Relaxed crystal structures

FeGeTe3 (C2/m), relaxed in r2SCAN+rVV10:
{"group": "C2/m", "cell": {"a": 39.77, "b": 3.672, "c": 3.821, "beta": 90.85}, "sites": [["Fe", "4i", 0.2484, 0, 0.2725], ["Ge", "4i", 0.1022, 0, 0.7637], ["Te", "4i", 0.0371, 0, 0.7555], ["Te", "4i", 0.2045, 0, 0.7733], ["Te", "4i", 0.3744, 0, 0.7329]]}

FeGeTe3 (R-3), relaxed in r2SCAN+rVV10:
{"group": "R-3", "cell": {"a": 6.851, "c": 20.201}, "sites": [["Fe", "6c", 0, 0, 0.3348], ["Ge", "6c", 0, 0, 0.0599], ["Te", "18f", 0.3749, 0.0038, 0.0837]]}

FeGeTe3 (Cmc21), no spin, relaxed in r2SCAN+rVV10:
{"group": "Cmc2_1", "cell": {"a": 3.743, "b": 12.412, "c": 10.751}, "sites": [["Fe", "4a", 0, 0.1835, 0], ["Ge", "4a", 0, 0.2544, 0.1995], ["Te", "4a", 0, 0.106, 0.781], ["Te", "4a", 0, 0.1792, 0.4351], ["Te", "4a", 0, 0.4346, 0.5695]]}

FeGeTe3 (Cc), relaxed in r2SCAN+rVV10:
{"group": "Cc", "cell": {"a": 7.203, "b": 12.478, "c": 7.161, "beta": 109.43}, "sites": [["Fe", "4a", 0, 0.7516, 0], ["Ge", "4a", 0.0275, 0.4143, 0.0163], ["Te", "4a", 0.3563, 0.0822, 0.1235], ["Te", "4a", 0.4033, 0.4229, 0.1351], ["Te", "4a", 0.3814, 0.7381, 0.118]]}

FeGeTe3 (Pca21), relaxed in r2SCAN+rVV10:
{"group": "Pca2_1", "cell": {"a": 6.293, "b": 12.5, "c": 6.282}, "sites": [["Fe", "4a", 0.5047, 0.1229, 0], ["Te", "4a", 0.3651, 0.0635, 0.3693], ["Te", "4a", 0.6306, 0.1829, 0.6389], ["Te", "4a", 0.4188, 0.3255, 0.0922], ["Ge", "4a", 0.4889, 0.3832, 0.5138]]}

FeGeTe3 (Pca21), relaxed in r2SCAN+rVV10:
{"group": "Pca2_1", "cell": {"a": 6.218, "b": 49.133, "c": 6.23}, "sites": [["Fe", "4a", 0.5, 0.0318, 0.0001], ["Te", "4a", 0.37, 0.0152, 0.3699], ["Te", "4a", 0.63, 0.0484, 0.6303], ["Fe", "4a", 0.4999, 0.0954, 0.5], ["Te", "4a", 0.37, 0.0788, 0.1303], ["Te", "4a", 0.6298, 0.112, 0.87], ["Fe", "4a", 0.4992, 0.1592, 0.0004], ["Te", "4a", 0.3696, 0.1424, 0.3691], ["Te", "4a", 0.6303, 0.1754, 0.6295], ["Fe", "4a", 0.5031, 0.2224, 0.5008], ["Te", "4a", 0.366, 0.2067, 0.1333], ["Te", "4a", 0.6309, 0.2376, 0.8628], ["Te", "4a", 0.4174, 0.2737, 0.4101], ["Ge", "4a", 0.4929, 0.2891, 0.99], ["Ge", "4a", 0.462, 0.3506, 0.1687], ["Te", "4a", 0.4886, 0.3487, 0.6131], ["Te", "4a", 0.4932, 0.4071, 0.1112], ["Ge", "4a", 0.4787, 0.405, 0.6627], ["Ge", "4a", 0.4611, 0.4721, 0.1639], ["Te", "4a", 0.4863, 0.4704, 0.6093]]}

FeGeTe3 (Pmn21), relaxed in r2SCAN+rVV10:
{"group": "Pmn2_1", "cell": {"a": 3.9, "b": 95.835, "c": 5.194}, "sites": [["Fe", "2a", 0, 0.0162, 0.0038], ["Te", "2a", 0.5, 0.0073, 0.7288], ["Te", "2a", 0.5, 0.0251, 0.2788], ["Fe", "2a", 0.5, 0.0487, 0.5038], ["Te", "2a", 0, 0.0397, 0.7788], ["Te", "2a", 0, 0.0576, 0.2288], ["Fe", "2a", 0, 0.0811, 0.0038], ["Te", "2a", 0.5, 0.0722, 0.7288], ["Te", "2a", 0.5, 0.09, 0.2788], ["Fe", "2a", 0.5, 0.1136, 0.5038], ["Te", "2a", 0, 0.1046, 0.7788], ["Te", "2a", 0, 0.1225, 0.2288], ["Fe", "2a", 0, 0.146, 0.0038], ["Te", "2a", 0.5, 0.1371, 0.7288], ["Te", "2a", 0.5, 0.1549, 0.2788], ["Fe", "2a", 0.5, 0.1784, 0.5039], ["Te", "2a", 0, 0.1695, 0.7788], ["Te", "2a", 0, 0.1874, 0.2285], ["Fe", "2a", 0, 0.211, 0.0046], ["Te", "2a", 0.5, 0.202, 0.729], ["Te", "2a", 0.5, 0.2197, 0.2786], ["Fe", "2a", 0.5, 0.243, 0.5], ["Te", "2a", 0, 0.2345, 0.7745], ["Te", "2a", 0, 0.2517, 0.2303], ["Te", "2a", 0.5, 0.2684, 0.6967], ["Ge", "2a", 0, 0.2799, 0.3975], ["Te", "2a", 0, 0.305, -0.2154], ["Ge", "2a", 0.5, 0.3018, 0.1546], ["Ge", "2a", 0, 0.3331, 0.6405], ["Te", "2a", 0.5, 0.3303, 0.2787], ["Te", "2a", 0, 0.3662, 0.2357], ["Ge", "2a", 0.5, 0.363, 0.8725], ["Ge", "2a", 0, 0.3941, 0.3726], ["Te", "2a", 0.5, 0.3909, 0.7354], ["Te", "2a", 0, 0.4268, -0.2122], ["Ge", "2a", 0.5, 0.4238, 0.1511], ["Ge", "2a", 0, 0.4547, 0.6509], ["Te", "2a", 0.5, 0.4517, 0.2878], ["Te", "2a", 0, 0.4876, 0.2352], ["Ge", "2a", 0.5, 0.4845, 0.8722]]}

FeGeTe3 (Pmn21), relaxed in r2SCAN+rVV10:
{"group": "Pmn2_1", "cell": {"a": 3.943, "b": 77.907, "c": 6.2}, "sites": [["Fe", "2a", 0.5, 0.0167, 0.4994], ["Te", "2a", 0.5, 0.0016, 0.8619], ["Te", "2a", 0.5, 0.0317, 0.1369], ["Fe", "2a", 0, 0.05, -0.0006], ["Te", "2a", 0, 0.0349, 0.6369], ["Te", "2a", 0, 0.065, 0.3619], ["Fe", "2a", 0.5, 0.0833, 0.4994], ["Te", "2a", 0.5, 0.0683, 0.8619], ["Te", "2a", 0.5, 0.0984, 0.1369], ["Fe", "2a", 0, 0.1166, -0.0006], ["Te", "2a", 0, 0.1016, 0.6369], ["Te", "2a", 0, 0.1317, 0.3619], ["Fe", "2a", 0.5, 0.15, 0.4993], ["Te", "2a", 0.5, 0.1349, 0.8619], ["Te", "2a", 0.5, 0.165, 0.137], ["Fe", "2a", 0, 0.1832, -0.0006], ["Te", "2a", 0, 0.1683, 0.6366], ["Te", "2a", 0, 0.1984, 0.3615], ["Fe", "2a", 0.5, 0.2168, 0.5], ["Te", "2a", 0.5, 0.2015, 0.8618], ["Te", "2a", 0.5, 0.2316, 0.134], ["Fe", "2a", 0, 0.2498, -0.0003], ["Te", "2a", 0, 0.2348, 0.6443], ["Te", "2a", 0, 0.2639, 0.3586], ["Te", "2a", 0.5, 0.271, 0.9041], ["Ge", "2a", 0.5, 0.2848, 0.5035], ["Te", "2a", 0, 0.3136, 0.7765], ["Ge", "2a", 0, 0.315, 0.3304], ["Ge", "2a", 0.5, 0.3379, 0.8188], ["Te", "2a", 0.5, 0.3395, 1.2751], ["Te", "2a", 0, 0.371, 0.7805], ["Ge", "2a", 0, 0.3736, 0.3312], ["Ge", "2a", 0.5, 0.3956, 0.8294], ["Te", "2a", 0.5, 0.3983, 1.2817], ["Te", "2a", 0, 0.4285, 0.7815], ["Ge", "2a", 0, 0.4314, 0.3322], ["Ge", "2a", 0.5, 0.4534, 0.8312], ["Te", "2a", 0.5, 0.4563, 1.2819], ["Te", "2a", 0, 0.4861, 0.7817], ["Ge", "2a", 0, 0.489, 0.3319]]}

FeGeTe3 (R3m), relaxed in r2SCAN+rVV10:
{"group": "R3m", "cell": {"a": 3.913, "c": 29.32}, "sites": [["Te", "3a", 0, 0, 0], ["Ge", "3a", 0, 0, 0.4098], ["Te", "3a", 0, 0, 0.7952], ["Fe", "3a", 0, 0, 0.6167], ["Te", "3a", 0, 0, 0.2357]]}

FeGeTe3 (P21/m), relaxed in r2SCAN+rVV10:
{"group": "P2_1/m", "cell": {"a": 6.966, "b": 3.933, "c": 9.707, "beta": 104.22}, "sites": [["Fe", "2e", 0.1378, 0.25, 0.1821], ["Ge", "2e", 0.6467, 0.75, 0.1971], ["Te", "2e", 0.7793, 0.25, -0.0111], ["Te", "2e", 0.5153, 0.25, 0.3425], ["Te", "2e", 0.035, 0.75, 0.3383]]}

FeGeTe3 (Pm), relaxed in r2SCAN+rVV10:
{"group": "Pm", "cell": {"a": 7.36, "b": 3.974, "c": 37.142, "beta": 90.71}, "sites": [["Fe", "1a", 0, 0, 0], ["Fe", "1a", 0.5006, 0, 0.0008], ["Fe", "1b", 0.2785, 0.5, -0.0005], ["Fe", "1b", 0.7767, 0.5, -0.0008], ["Te", "1b", 0.0335, 0.5, 0.0477], ["Te", "1b", 0.5344, 0.5, 0.0482], ["Te", "1a", 0.2463, 0, 0.9519], ["Te", "1a", 0.742, 0, 0.9518], ["Fe", "1a", 0.0444, 0, 0.1764], ["Fe", "1a", 0.5427, 0, 0.1762], ["Fe", "1b", 0.3209, 0.5, 0.1748], ["Fe", "1b", 0.821, 0.5, 0.1756], ["Te", "1b", 0.0792, 0.5, 0.2238], ["Te", "1b", 0.575, 0.5, 0.2237], ["Te", "1a", 0.2869, 0, 0.1275], ["Te", "1a", 0.7878, 0, 0.128], ["Te", "1a", 0.3398, 0, 0.3103], ["Te", "1b", 0.8407, 0.5, 0.3125], ["Ge", "1a", 0.6662, 0, 0.3512], ["Ge", "1b", 0.1739, 0.5, 0.3507], ["Te", "1a", 1.0054, 0, 0.4064], ["Te", "1b", 0.5053, 0.5, 0.4065], ["Ge", "1a", 0.3347, 0, 0.4497], ["Ge", "1b", 0.8371, 0.5, 0.4489], ["Te", "1a", 0.6679, 0, 0.498], ["Te", "1b", 0.1689, 0.5, 0.4979], ["Ge", "1a", 1.0013, 0, 0.5461], ["Ge", "1b", 0.5018, 0.5, 0.5456], ["Te", "1a", 0.332, 0, 0.5891], ["Te", "1b", 0.832, 0.5, 0.5892], ["Ge", "1a", 0.6662, 0, 0.6442], ["Ge", "1b", 0.166, 0.5, 0.6441], ["Te", "1a", 0.996, 0, 0.6839], ["Te", "1b", 0.4962, 0.5, 0.684], ["Te", "1a", 0.3274, 0, 0.7641], ["Te", "1b", 0.8259, 0.5, 0.7649], ["Te", "1a", 0.6553, 0, 0.8155], ["Te", "1b", 0.156, 0.5, 0.8138], ["Te", "1a", 0.9849, 0, 0.8642], ["Te", "1b", 0.4849, 0.5, 0.8658]]}

FeGeTe3 (Pmn21), relaxed in r2SCAN+rVV10:
{"group": "Pmn2_1", "cell": {"a": 3.893, "b": 19.789, "c": 6.294}, "sites": [["Fe", "2a", 0, 0.0658, -0.0057], ["Fe", "2a", 0, 0.8028, 0], ["Ge", "2a", 0, 0.5493, 0.7254], ["Ge", "2a", 0, 0.763, 0.3432], ["Te", "2a", 0, 0.0056, 0.3547], ["Te", "2a", 0, 0.1239, 0.6297], ["Te", "2a", 0, 0.2788, 0.4238], ["Te", "2a", 0, 0.3191, 0.9859], ["Te", "2a", 0, 0.545, 0.1671], ["Te", "2a", 0, 0.8596, 0.6355]]}
